Relaxed structures from a DFT study of an ordered monolayer of the carboxylic acid C12H24O2 (R-COOH → RCOO* + H*, R = undecyl, H* on a surface anion) on bare anatase TiO2(101)

They can include metastable forms, forms that only their symmetry keeps from distorting, and reference structures, such as a clean host or a free molecule. Many lattices were held, and may come from another functional. Learned potentials proposed many of the starting structures, and made any amorphous part.

A slab (24 C, 48 H, 36 O and 16 Ti atoms), relaxed in rev-vdW-DF2 with the first 12 atoms held:
124
Lattice="1.8875 5.1237 0 -7.5501 0 0 0 0 48" pbc="T T F"
O -3.777 1.525 1
O -0.002 1.525 1
O -5.664 3.627 1.66
O -1.889 3.627 1.66
Ti -3.776 3.12 1.879
Ti -0.001 3.12 1.879
Ti -3.777 0.345 2.408
Ti -0.002 0.345 2.408
O -3.777 5.083 2.402
O -0.002 5.083 2.402
O -3.776 2.171 3.378
O -0.001 2.171 3.378
O -5.664 5.036 4.484
O -1.889 5.036 4.484
Ti -3.779 1.651 5.316
Ti -0.004 1.65 5.316
O -5.666 2.073 5.396
O -1.891 2.073 5.396
O -3.778 3.568 5.988
O -0.003 3.568 5.988
Ti -5.665 3.927 6.09
Ti -1.89 3.928 6.09
O -3.783 0.642 6.89
O -0.008 0.643 6.89
O -5.662 3.568 8.054
O -1.886 3.567 8.054
Ti -3.781 0.258 8.805
Ti -0.005 0.258 8.804
O -5.67 0.66 8.935
O -1.895 0.66 8.936
O -3.779 2.125 9.57
O -0.004 2.125 9.57
Ti -5.668 2.499 9.702
Ti -1.893 2.499 9.7
O -5.688 4.352 10.411
O -1.913 4.351 10.411
O -5.65 2.197 11.649
O -1.874 2.196 11.649
Ti -5.686 4.054 12.315
Ti -1.911 4.056 12.314
O -3.802 4.454 12.404
O -0.027 4.454 12.403
O -3.796 0.747 13.173
O -0.02 0.746 13.176
Ti -5.709 1.137 13.312
Ti -1.934 1.138 13.308
O -5.744 2.982 13.983
O -1.968 2.983 13.982
H -5.977 3.385 14.898
H -2.201 3.382 14.897
O -5.638 0.45 15.102
O -1.868 0.452 15.101
C -4.862 0.168 16.122
C -1.089 0.17 16.119
O -2.465 4.163 16.27
O 1.311 4.166 16.264
H -3.891 1.972 16.54
H -0.117 1.973 16.537
C -4.611 1.312 17.067
C -0.837 1.314 17.065
H -5.525 1.921 17.137
H -1.751 1.923 17.135
H -6.956 0.321 18.358
H -3.181 0.32 18.36
C -0.31 0.95 18.449
C -4.084 0.948 18.451
H -3.022 2.812 18.731
H 0.753 2.814 18.729
H -4.829 0.327 18.983
H -1.054 0.329 18.981
C -3.785 2.212 19.262
C -0.011 2.214 19.26
H -4.689 2.85 19.282
H -0.914 2.852 19.28
H -6.211 1.296 20.686
H -2.435 1.295 20.689
C -3.328 1.949 20.696
C 0.446 1.949 20.694
H -5.997 3.793 20.924
H -2.222 3.793 20.922
H -4.109 1.381 21.237
H -0.335 1.381 21.234
H -3.903 3.898 21.438
H -0.128 3.898 21.439
C -3.015 3.238 21.458
C 0.759 3.237 21.458
H -5.483 2.34 22.932
H -1.708 2.345 22.935
C -6.364 3.01 22.908
C -2.589 3.015 22.909
H -5.231 4.842 23.114
H -1.456 4.848 23.108
H 0.386 2.469 23.449
H -3.388 2.475 23.451
C -2.262 4.314 23.647
H -3.14 4.988 23.609
H 0.636 4.981 23.615
C 1.513 4.307 23.651
H -4.752 3.412 25.142
H -0.976 3.425 25.14
C -5.625 4.091 25.107
C -1.85 4.103 25.103
H -6.369 0.792 25.304
H -2.594 0.806 25.295
H -2.659 3.575 25.642
H 1.115 3.561 25.644
C -7.178 0.265 25.844
C -3.402 0.278 25.837
H -0.499 0.945 25.809
H -4.275 0.958 25.8
C -6.756 0.052 27.299
C -2.98 0.069 27.292
H -4.007 4.484 27.324
H -0.231 4.502 27.319
H -5.603 1.895 27.47
H -1.828 1.913 27.46
H -5.679 4.663 27.848
H -1.903 4.681 27.842
C -6.393 1.353 28.014
C -2.618 1.372 28.005
H -3.487 2.045 28.073
H 0.288 2.026 28.084
H -6.03 1.169 29.038
H -2.255 1.19 29.029

A slab (24 C, 48 H, 36 O and 16 Ti atoms), relaxed in rev-vdW-DF2 with the first 12 atoms held:
124
Lattice="1.8875 5.1237 0 -7.5501 0 0 0 0 48" pbc="T T F"
O -3.777 1.525 1
O -0.002 1.525 1
O -5.664 3.627 1.66
O -1.889 3.627 1.66
Ti -3.776 3.12 1.879
Ti -0.001 3.12 1.879
Ti -3.777 0.345 2.408
Ti -0.002 0.345 2.408
O -3.777 5.083 2.402
O -0.002 5.083 2.402
O -3.776 2.171 3.378
O -0.001 2.171 3.378
O -5.664 5.037 4.479
O -1.893 5.035 4.483
Ti -3.775 1.649 5.332
Ti -0.006 1.66 5.319
O -5.665 2.075 5.39
O -1.89 2.071 5.398
O -3.777 3.566 5.996
O -0.004 3.57 5.973
Ti -5.664 3.932 6.065
Ti -1.891 3.942 6.08
O -3.778 0.632 6.892
O 0.005 0.637 6.888
O -5.695 3.551 8.034
O -1.871 3.558 8.052
Ti -3.769 0.22 8.849
Ti -0.01 0.245 8.804
O -5.666 0.619 8.933
O -1.884 0.63 8.941
O -3.778 2.12 9.493
O -0.003 2.097 9.579
Ti -5.658 2.474 9.634
Ti -1.893 2.498 9.678
O -5.641 4.299 10.396
O -1.879 4.327 10.446
O -5.594 2.147 11.608
O -2.002 2.125 11.588
Ti -5.647 4.02 12.289
Ti -1.865 3.962 12.438
O 0.016 4.302 12.516
O -3.765 4.397 12.524
O -0.004 0.804 12.722
Ti -5.739 1.11 13.195
Ti -1.906 1.139 13.209
O -3.773 0.654 13.314
O -1.899 2.861 13.94
O -5.509 2.914 13.984
H -4.883 3.014 14.757
O -1.197 0.557 15.015
O -6.473 0.66 15.095
H -1.842 3.29 15.38
C -0.079 0.539 15.637
O -4.002 2.913 16.316
O -1.8 3.469 16.398
C -2.979 3.214 16.946
C -0.164 0.356 17.132
H -5.512 4.442 17.345
H -1.227 0.445 17.412
H 0.47 2.378 17.562
H -5.784 1.188 17.673
C -6.849 1.354 17.909
C -2.968 3.277 18.457
H -4.014 0.133 18.702
H -2.764 2.244 18.804
H -3.994 3.506 18.785
H -0.937 3.955 18.813
C -1.964 4.237 19.1
C 0.454 1.258 19.416
H -0.61 1.479 19.63
H -6.932 0.217 19.758
H -6.352 3.238 19.863
H -5.148 1.954 20.025
C -6.207 2.2 20.225
C -2.108 4.241 20.623
H -3.15 4.504 20.892
H -3.193 1.097 20.977
H -1.953 3.211 21.003
H -0.107 4.926 21.101
C -3.041 0.065 21.349
C -6.452 2.154 21.733
H 0.045 2.417 21.948
H -6.32 1.115 22.094
H -5.656 4.121 22.149
H -4.47 2.819 22.284
C -5.521 3.083 22.512
C -3.233 0.042 22.866
H -4.283 0.3 23.104
H -1.2 4.131 23.235
H -2.443 2.018 23.264
H -1.246 0.723 23.395
C -2.297 0.981 23.627
C -5.733 3.047 24.024
H 0.768 3.314 24.257
H -5.598 2.009 24.388
H -4.923 5.013 24.419
H -3.741 3.706 24.553
C -4.789 3.976 24.787
C -2.508 0.942 25.141
H -3.56 1.201 25.372
H -1.716 2.913 25.55
H -0.479 5.028 25.502
H -0.524 1.616 25.677
C -1.574 1.875 25.912
C -4.995 3.948 26.301
H 1.508 4.22 26.535
H -6.074 0.789 26.694
H -4.863 2.911 26.671
H -3.003 4.609 26.821
C -4.048 4.878 27.061
C -1.777 1.838 27.427
H -2.828 2.091 27.666
H -1.627 0.803 27.792
H -1.004 3.816 27.827
H 0.207 2.535 27.924
C -0.84 2.782 28.183
C -4.259 4.837 28.574
H -7.173 0.014 28.839
H -4.103 3.818 28.967
H -5.451 0.387 29.102
C -1.018 2.729 29.7
H -2.042 3.013 29.991
H -0.832 1.714 30.087
H -0.323 3.413 30.212

A slab (24 C, 48 H, 36 O and 16 Ti atoms), relaxed in rev-vdW-DF2 with the first 12 atoms held:
124
Lattice="1.8875 5.1237 0 -7.5501 0 0 0 0 48" pbc="T T F"
O -3.777 1.525 1
O -0.002 1.525 1
O -5.664 3.627 1.66
O -1.889 3.627 1.66
Ti -3.776 3.12 1.879
Ti -0.001 3.12 1.879
Ti -3.777 0.345 2.408
Ti -0.002 0.345 2.408
O -3.777 5.083 2.402
O -0.002 5.083 2.402
O -3.776 2.171 3.378
O -0.001 2.171 3.378
O -5.665 5.035 4.483
O -1.892 5.036 4.482
Ti -3.78 1.65 5.317
Ti -0.003 1.652 5.32
O -5.665 2.073 5.395
O -1.891 2.071 5.396
O -3.779 3.568 5.987
O -0.003 3.567 5.986
Ti -5.665 3.932 6.083
Ti -1.891 3.928 6.081
O -3.781 0.637 6.887
O 0 0.639 6.89
O -1.89 3.56 8.045
O -5.674 3.563 8.054
Ti -3.781 0.247 8.805
Ti -0.005 0.247 8.815
O -5.668 0.647 8.936
O -1.892 0.647 8.928
O -3.783 2.121 9.541
O -0.005 2.118 9.57
Ti -5.667 2.495 9.685
Ti -1.895 2.49 9.68
O -5.664 4.342 10.419
O -1.883 4.335 10.408
O -5.647 2.179 11.636
O -1.933 2.158 11.62
Ti -5.673 4.031 12.335
Ti -1.885 4.024 12.317
O -3.773 4.415 12.431
O 0 4.414 12.418
O -0.006 0.74 13.11
O -3.768 0.711 13.179
Ti -5.654 1.108 13.261
Ti -1.878 1.139 13.282
O -1.843 2.947 13.95
O -5.662 2.954 13.974
H -1.524 3.389 14.878
H -5.682 2.991 14.994
O -1.831 0.485 15.138
O -5.725 0.583 15.131
O -1.16 3.973 16.092
C -0.469 5.022 16.162
C -5.788 1.128 16.322
O -5.752 2.368 16.503
H -4.915 4.646 17.243
H -3.179 4.522 17.271
C -5.891 0.118 17.436
C -2.124 0.528 17.521
H -1.202 1.132 17.483
H -2.951 1.253 17.672
H 0.636 3.926 18.47
H -1.118 3.97 18.527
C -0.221 4.605 18.635
C -5.873 0.644 18.868
H -6.745 1.299 19.048
H -4.98 1.276 19.032
H -3.113 3.949 19.638
H -4.874 3.958 19.647
C -3.989 4.592 19.851
C -2.063 0.033 20.059
H -2.938 0.69 20.238
H -1.167 0.666 20.205
H -1.045 3.352 20.855
H 0.717 3.372 20.877
C -0.173 4.004 21.064
C -3.977 4.966 21.333
H -6.754 0.458 21.574
H -4.985 0.479 21.554
H -4.812 3.076 21.964
H -3.049 3.126 21.988
C -3.952 3.723 22.226
C -0.198 4.397 22.54
H -1.102 5.001 22.754
H 0.667 5.048 22.774
H -1.024 2.503 23.166
H 0.738 2.573 23.216
C -0.175 3.16 23.44
C -3.983 4.003 23.729
H -4.893 4.583 23.979
H -3.126 4.648 24.006
H -4.794 2.07 24.262
H -3.031 2.15 24.317
C -3.949 2.72 24.563
C -0.229 3.444 24.94
H -1.148 4.014 25.179
H 0.618 4.096 25.227
H -1.032 1.505 25.46
H -6.82 1.596 25.52
C -0.191 2.158 25.768
C -4.009 2.954 26.072
H -4.928 3.518 26.321
H -3.164 3.602 26.379
H -4.819 1.011 26.574
H -3.056 1.091 26.632
C -3.974 1.657 26.883
C -0.253 2.379 27.279
H -1.174 2.939 27.533
H 0.59 3.025 27.593
H -1.066 0.436 27.76
H -6.854 0.51 27.798
C -0.216 1.072 28.073
C -4.035 1.876 28.396
H -4.946 2.452 28.643
H -3.184 2.51 28.705
H -2.992 5.057 28.924
H -1.216 5.114 28.983
C -4.019 0.569 29.19
C -0.256 1.279 29.586
H -1.172 1.811 29.891
H 0.604 1.879 29.927
H -0.23 0.32 30.128
H -4.061 0.751 30.275

A slab (24 C, 48 H, 52 O and 24 Ti atoms), relaxed in rev-vdW-DF2 with the first 18 atoms held:
148
Lattice="-9.4376 5.1237 0 -1.8875 -5.1237 0 0 0 48" pbc="T T F"
O -1.889 -3.598 1
O -7.552 1.525 1
O -3.777 1.525 1
O -7.552 -1.496 1.66
O -3.777 -1.496 1.66
O -9.44 3.627 1.66
Ti -5.664 -2.004 1.878
Ti -1.889 -2.004 1.878
Ti -7.551 3.12 1.878
Ti -1.89 -4.779 2.408
O -9.439 -0.04 2.402
O -5.664 -0.04 2.402
O -1.889 -0.04 2.402
Ti -7.552 0.345 2.408
Ti -3.777 0.345 2.408
O -5.664 -2.953 3.378
O -1.889 -2.953 3.378
O -7.552 2.171 3.378
O -7.554 -0.091 4.484
O -3.774 -0.089 4.475
O -9.438 5.031 4.485
Ti -1.887 -3.472 5.322
Ti -3.777 1.646 5.323
Ti -7.55 1.652 5.323
O -3.774 -3.058 5.395
O -9.438 2.071 5.394
O -5.665 2.069 5.399
O -5.667 -1.558 5.976
O -1.885 -1.561 5.988
O -7.551 3.563 5.992
Ti -7.55 -1.191 6.076
Ti -3.779 -1.195 6.072
Ti -9.439 3.931 6.078
O -1.878 -4.495 6.892
O -7.559 0.635 6.891
O -3.781 0.631 6.885
O -3.784 -1.58 8.016
O -7.546 -1.562 8.054
O -9.429 3.55 8.062
Ti -1.886 -4.891 8.814
Ti -7.55 0.244 8.821
Ti -3.777 0.217 8.821
O -5.668 0.645 8.929
O -1.888 0.603 8.924
O -9.435 0.631 8.954
O -5.662 -3.029 9.547
O -1.882 -3.012 9.503
Ti -3.778 -2.651 9.643
O -7.556 2.115 9.57
Ti -9.442 2.484 9.683
Ti -5.658 2.491 9.667
O -7.553 -0.78 10.43
O -3.8 -0.843 10.382
O -9.427 4.325 10.446
O -3.687 -3.028 11.559
O -5.666 2.179 11.599
O -9.507 2.135 11.661
Ti -3.742 -1.209 12.339
Ti -7.54 -1.077 12.347
Ti -9.483 4.013 12.348
O -5.663 -0.776 12.498
O -1.88 -0.828 12.502
O -9.452 -0.701 12.479
O -3.759 0.76 12.731
O -7.517 0.71 13.175
Ti -5.579 1.107 13.167
O -1.933 -4.449 13.293
Ti -3.838 -3.939 13.262
Ti -9.463 1.078 13.267
O -3.82 -2.246 13.911
O -9.354 2.909 14.006
O -5.771 2.907 13.959
H -6.369 3.188 14.746
H -8.749 3.044 14.782
O -4.936 0.573 15.003
O -2.673 0.449 15.086
O -9.366 0.576 15.209
C -3.839 0.134 15.506
O -7.438 3.545 15.843
H -5.692 -1.876 15.959
C -9.702 -0.378 16.002
H -3.24 -1.623 16.514
C -3.966 -0.808 16.681
H -1.861 -4.36 16.817
C -5.385 -1.34 16.874
H -0.661 -1.669 16.952
H -6.08 -0.487 16.972
C -10.605 -0.024 17.162
H -5.462 1.916 17.368
H -3.619 -0.261 17.579
C -9.472 3.906 17.745
H -9.966 0.453 17.932
H -4.888 -3.144 17.976
H -8.748 3.126 18.042
C -5.541 -2.255 18.088
C -5.108 2.432 18.28
H -7.629 -1.787 18.366
H -1.624 -0.046 18.637
H -2.307 -2.475 18.722
H -7.18 0.675 18.741
C -0.908 -0.836 18.938
H -5.188 -1.734 19.001
H -4.735 0.62 19.414
C -1.675 -2.027 19.513
C -5.347 1.54 19.498
H -0.281 -0.383 19.729
C -6.818 1.157 19.672
H -7.419 2.08 19.787
H -10.392 2.306 19.803
H -8.929 -0.596 20.086
H -3.271 -0.886 20.424
H -4.99 2.055 20.413
H -3.919 -3.332 20.495
C -2.546 -1.672 20.717
H -6.495 -0.7 20.738
C -7.085 0.23 20.858
C -8.563 -0.126 21.022
H -9.151 0.805 21.145
C -3.306 -2.868 21.292
H -8.807 3.272 21.395
H -1.919 -1.218 21.508
H -2.582 -3.646 21.606
H -6.715 0.706 21.788
H -6.393 3.125 22.076
H -4.906 -1.703 22.16
C -8.856 -1.06 22.198
H -3.707 0.987 22.199
C -8.455 3.732 22.336
H -9.025 4.675 22.445
C -4.205 -2.502 22.473
C -3.118 1.44 23.02
H -8.491 -0.598 23.137
H -3.591 -2.062 23.282
H -2.421 0.649 23.361
H -8.223 1.853 23.423
C -8.773 2.805 23.508
H -9.849 2.568 23.557
H -6.627 -2.501 23.831
H -5.473 0.213 23.828
C -4.06 1.814 24.166
H -8.488 3.267 24.468
C -4.893 0.635 24.671
H -5.362 -2.886 25.004
H -4.215 -0.174 25.002
H -6.546 1.795 25.495
C -5.841 1.009 25.81
H -6.432 0.143 26.146
H -5.283 1.393 26.68

A slab (24 C, 48 H, 52 O and 24 Ti atoms), relaxed in rev-vdW-DF2 with the first 18 atoms held:
148
Lattice="-5.6626 -5.1237 0 5.6626 -5.1237 0 0 0 48" pbc="T T F"
O -0.002 -8.722 1
O -1.889 -3.598 1
O 1.886 -3.598 1
O -1.889 -6.62 1.66
O 1.886 -6.62 1.66
O -0.002 -1.496 1.66
Ti -0.001 -7.128 1.878
Ti -1.889 -2.004 1.878
Ti 1.886 -2.004 1.878
Ti -0.002 -9.903 2.408
O -3.777 -5.164 2.402
O -0.002 -5.164 2.402
O 3.773 -5.164 2.402
Ti -1.89 -4.779 2.408
Ti 1.885 -4.779 2.408
O -0.001 -8.077 3.378
O -1.889 -2.953 3.378
O 1.886 -2.953 3.378
O -1.888 -5.212 4.48
O 1.882 -5.211 4.481
O -0.003 -0.085 4.481
Ti -0.003 -8.596 5.325
Ti -1.894 -3.464 5.321
Ti 1.887 -3.464 5.322
O -1.889 -8.169 5.389
O 1.883 -8.17 5.39
O -0.003 -3.051 5.398
O -3.776 -6.679 5.983
O -0.003 -6.676 5.992
O 3.769 -6.679 5.981
Ti -1.889 -6.308 6.071
Ti 1.883 -6.307 6.072
Ti -0.004 -1.191 6.08
O -0.005 -9.604 6.894
O -1.906 -4.487 6.884
O 1.901 -4.487 6.885
O -0.006 -1.564 8.023
O -1.89 -6.684 8.056
O 1.881 -6.685 8.054
Ti -0.004 -10.018 8.824
Ti -1.894 -4.87 8.814
Ti 1.881 -4.874 8.817
O -3.787 -4.475 8.943
O -0.006 -4.497 8.901
O 3.777 -4.477 8.951
O -1.891 -3 9.511
O 1.881 -3.001 9.51
O -0.006 -8.136 9.604
Ti -1.892 -7.745 9.668
Ti 1.88 -7.742 9.669
Ti -0.005 -2.644 9.657
O -1.878 -5.886 10.434
O 1.861 -5.893 10.431
O 0.003 -0.846 10.385
O -2.014 -8.05 11.614
O 1.997 -8.059 11.612
O -0.006 -3.041 11.596
Ti -1.872 -6.188 12.344
Ti 0.003 -1.195 12.336
Ti 1.856 -6.196 12.355
O -3.775 -5.882 12.506
O -0.011 -5.868 12.493
O 3.767 -5.887 12.487
O -0.004 -9.455 12.67
Ti 3.826 -4.033 13.148
O -1.923 -4.411 13.246
O 1.906 -4.417 13.243
Ti -3.84 -4.005 13.167
Ti -0.007 -3.898 13.356
O 0.005 -2.184 13.929
O -1.841 -7.349 13.984
O 1.817 -7.334 13.975
H -1.187 -7.2 14.719
H 1.188 -7.064 14.745
O -4.542 -4.558 15.015
O 4.507 -4.567 14.988
O -0.07 -4.579 15.271
C -0.021 -9.96 15.522
O 0.112 -6.758 15.816
C -0.261 -5.563 16.06
H -2.175 -3.605 16.792
H -0.804 -1.167 16.846
C -0.048 -0.365 16.873
H -4.721 -5.939 17.05
H 3.551 -3.407 17.201
H -1.84 -6.073 17.346
C -1.01 -5.34 17.355
C -1.544 -3.941 17.635
H -0.701 -3.231 17.705
H 0.263 -8.714 17.887
C -0.385 -9.603 17.988
H 3.156 -4.93 18.008
C 3.812 -4.04 18.069
H -0.341 -5.678 18.169
H 2.054 -7.359 18.484
H 1.796 -2.157 18.779
H -0.113 -10.081 18.946
H -3.155 -4.695 18.86
C -2.348 -3.938 18.936
C 2.692 -7.719 19.316
H -1.449 -7.541 19.447
H 3.489 -6.961 19.446
C 3.545 -3.297 19.379
H 1.425 -3.722 19.519
C 2.1 -2.847 19.592
H -1.697 -4.279 19.766
H 0.527 -6.177 20.171
H 3.833 -3.956 20.222
H 1.107 -8.62 20.477
H 0.094 -1.095 20.465
C 1.865 -7.822 20.598
C 1.911 -2.164 20.948
C 1.161 -6.53 21.008
H -3.101 -6.392 20.997
H 1.912 -5.733 21.18
H -0.178 -2.656 21.246
C 0.472 -1.76 21.264
H -3.139 -3.031 21.424
H 2.277 -2.845 21.743
H -1.063 -5.073 21.807
H -0.447 -7.499 22.082
H 4.234 -5.025 22.111
C 0.293 -6.693 22.257
H -4.651 -5.301 22.636
C 0.331 -1.051 22.612
C -0.439 -5.413 22.657
H 0.301 -4.608 22.834
H 3.883 -6.58 22.877
C 4.569 -5.711 22.913
H 0.925 -7.037 23.1
H -2.645 -3.927 23.418
H 0.676 -1.728 23.419
H -2.074 -6.363 23.712
H 2.64 -3.852 23.78
C -1.325 -5.567 23.893
H -0.558 -9.259 24.292
C 4.426 -5.008 24.264
C -2.044 -4.274 24.28
H -1.293 -3.483 24.466
H 2.301 -5.415 24.559
C 2.994 -4.556 24.552
H -0.71 -5.914 24.747
H 4.768 -5.689 25.065
H -3.723 -5.191 25.326
C -2.949 -4.427 25.502
H 2.914 -4.049 25.526
H -3.46 -3.483 25.75
H -2.37 -4.736 26.387

A slab (48 O and 24 Ti atoms), relaxed in rev-vdW-DF2 with the first 18 atoms held:
72
Lattice="-5.6626 -5.1237 0 5.6626 -5.1237 0 0 0 48" pbc="T T F"
O -0.002 -8.722 1
O -1.89 -3.598 1
O 1.886 -3.598 1
O -1.889 -6.62 1.66
O 1.886 -6.62 1.66
O -0.002 -1.497 1.66
Ti -0.001 -7.128 1.878
Ti -1.889 -2.004 1.878
Ti 1.886 -2.004 1.878
Ti -0.002 -9.903 2.408
O -3.777 -5.164 2.402
O -0.002 -5.164 2.402
O 3.773 -5.164 2.402
Ti -1.89 -4.779 2.408
Ti 1.885 -4.779 2.408
O -0.001 -8.077 3.378
O -1.889 -2.953 3.378
O 1.886 -2.953 3.378
O -1.889 -5.211 4.472
O 1.886 -5.211 4.473
O -0.002 -0.087 4.473
Ti -0.002 -8.585 5.339
Ti -1.89 -3.46 5.34
Ti 1.886 -3.46 5.34
O -1.889 -8.175 5.391
O 1.886 -8.175 5.391
O -0.002 -3.051 5.391
O -3.777 -6.679 5.98
O -0.002 -6.679 5.98
O 3.773 -6.679 5.98
Ti -1.888 -6.292 6.035
Ti 1.886 -6.291 6.034
Ti -0.001 -1.169 6.036
O -0.002 -9.628 6.889
O -1.889 -4.504 6.889
O 1.885 -4.504 6.889
O -1.89 -6.722 8.017
O 1.885 -6.722 8.018
O -0.001 -1.599 8.017
Ti -0.003 -10.057 8.869
Ti -1.89 -4.934 8.869
Ti 1.885 -4.935 8.87
O -3.777 -4.546 8.926
O -0.002 -4.547 8.926
O 3.773 -4.546 8.926
O -0.003 -8.175 9.515
O -1.889 -3.051 9.514
O 1.885 -3.051 9.515
Ti -1.889 -7.765 9.568
Ti 1.887 -7.767 9.568
Ti -0.001 -2.642 9.568
O -1.89 -6.014 10.433
O 1.885 -6.014 10.433
O -0.002 -0.89 10.433
O -1.89 -8.273 11.531
O 1.885 -8.273 11.53
O -0.003 -3.149 11.531
Ti -1.89 -6.435 12.493
Ti 1.885 -6.435 12.492
O -3.778 -6.047 12.477
O -0.002 -6.047 12.478
O 3.773 -6.047 12.478
Ti -0.003 -1.311 12.493
Ti -3.777 -4.085 13.051
Ti -0.003 -4.085 13.051
Ti 3.773 -4.085 13.051
O -0.002 -9.724 13.288
O -1.89 -4.601 13.288
O 1.885 -4.601 13.287
O -1.89 -7.601 13.927
O 1.886 -7.602 13.927
O -0.002 -2.478 13.927

A slab (24 C, 48 H, 52 O and 24 Ti atoms), relaxed in rev-vdW-DF2 with the first 18 atoms held:
148
Lattice="-9.4376 5.1237 0 -1.8875 -5.1237 0 0 0 48" pbc="T T F"
O -1.889 -3.598 1
O -7.552 1.525 1
O -3.777 1.525 1
O -7.552 -1.496 1.66
O -3.777 -1.496 1.66
O -9.44 3.627 1.66
Ti -5.664 -2.004 1.878
Ti -1.889 -2.004 1.878
Ti -7.551 3.12 1.878
Ti -1.89 -4.779 2.408
O -9.439 -0.04 2.402
O -5.664 -0.04 2.402
O -1.889 -0.04 2.402
Ti -7.552 0.345 2.408
Ti -3.777 0.345 2.408
O -5.664 -2.953 3.378
O -1.889 -2.953 3.378
O -7.552 2.171 3.378
O -7.547 -0.095 4.483
O -3.778 -0.093 4.488
O -9.437 5.036 4.466
Ti -1.89 -3.451 5.325
Ti -7.543 1.631 5.328
Ti -3.779 1.641 5.322
O -3.778 -3.057 5.397
O -9.436 2.068 5.387
O -5.661 2.06 5.403
O -5.662 -1.562 5.986
O -1.889 -1.562 5.979
O -7.548 3.564 5.983
Ti -9.427 3.939 6.021
Ti -7.551 -1.196 6.093
Ti -3.785 -1.198 6.091
O -1.897 -4.494 6.878
O -7.549 0.622 6.893
O -3.771 0.626 6.9
O -9.441 3.552 8.001
O -7.532 -1.589 8.052
O -3.781 -1.588 8.057
Ti -1.897 -4.869 8.81
Ti -7.535 0.18 8.845
Ti -3.789 0.212 8.821
O -9.435 0.612 8.907
O -5.661 0.612 8.944
O -1.895 0.606 8.958
O -1.886 -3.027 9.509
O -7.548 2.102 9.511
Ti -9.413 2.485 9.528
O -5.662 -3.041 9.592
Ti -3.783 -2.662 9.704
Ti -5.667 2.469 9.724
O -7.557 -0.83 10.438
O -3.81 -0.831 10.43
O -9.433 4.289 10.398
O -9.429 2.087 11.511
O -3.694 -3.007 11.646
O -5.721 2.079 11.627
Ti -3.835 -1.125 12.347
Ti -9.486 4.001 12.321
Ti -7.552 -1.232 12.438
O -9.458 -0.788 12.43
O -1.895 -0.748 12.407
O -5.686 -0.794 12.468
Ti -9.431 1.108 12.994
O -3.779 0.711 13.123
O -1.867 -4.515 13.245
Ti -3.812 -4.04 13.292
O -7.608 0.66 13.271
Ti -5.705 1.146 13.383
O -9.534 2.782 13.917
O -3.818 -2.224 13.994
O -5.69 2.866 13.984
H -4.352 -1.949 14.867
H -9.804 3.268 14.851
O -5.613 0.347 15.137
O -1.906 0.346 15.111
C -5.911 -0.625 15.948
O -5.243 -1.683 16.006
O -0.542 -1.179 16.048
C -1.156 -0.076 16.08
H -7.75 0.348 16.36
H -6.429 3.034 16.498
H -2.525 -3.341 16.944
C -7.076 -0.363 16.869
C -2.919 -4.316 17.292
C -7.844 -1.587 17.361
H -3.05 1.586 17.368
H -3.45 -0.819 17.724
H -6.658 0.196 17.73
H -5.254 2.807 17.802
H -2.175 -4.768 17.965
H -9.528 -0.375 17.953
C -2.359 1.039 18.029
H -8.488 2.425 17.992
C -8.898 -1.174 18.388
C -3.036 -0.226 18.561
H -4.025 -3.411 18.875
C -7.914 2.811 18.856
H -2.295 -0.875 19.068
H -4.831 0.87 19.071
H -5.492 -1.53 19.233
H -7.293 1.97 19.224
H -8.394 -0.718 19.263
C -4.149 0.139 19.549
H -10.446 1.818 19.506
H -9.459 4.118 19.625
C -8.881 3.237 19.962
C -4.967 -1.04 20.074
H -3.697 0.677 20.405
C -9.851 2.135 20.385
H -4.285 -1.805 20.494
H -6.63 0.175 20.748
H -9.278 1.24 20.7
H -5.518 2.899 20.785
H -8.303 3.579 20.842
H -2.94 -3.977 21.067
C -5.981 -0.632 21.145
H -1.931 -1.676 21.204
C -1.355 -2.571 21.514
C -6.856 -1.784 21.64
C -2.322 -3.677 21.938
H -6.211 -2.595 22.031
H -5.444 -0.185 22.005
H -1.744 -4.579 22.218
H -8.494 -0.548 22.322
H -7.376 2.155 22.382
H -10.195 2.872 22.389
H -2.935 0.447 22.635
C -7.852 -1.359 22.719
H -3.809 -2.374 22.826
C -3.235 -3.282 23.098
C -6.846 2.626 23.233
C -2.318 0.733 23.509
H -7.3 -0.912 23.569
H -6.207 1.831 23.663
H -1.743 -0.173 23.778
H -8.52 3.853 23.837
H -2.615 -2.997 23.971
H -9.263 1.417 23.991
C -7.868 3.074 24.278
H -3.819 2.026 24.424
C -3.225 1.131 24.673
C -8.723 1.923 24.809
H -3.927 0.324 24.936
H -7.341 3.564 25.118
H -8.097 1.164 25.306
H -9.47 2.273 25.539
H -2.632 1.367 25.572
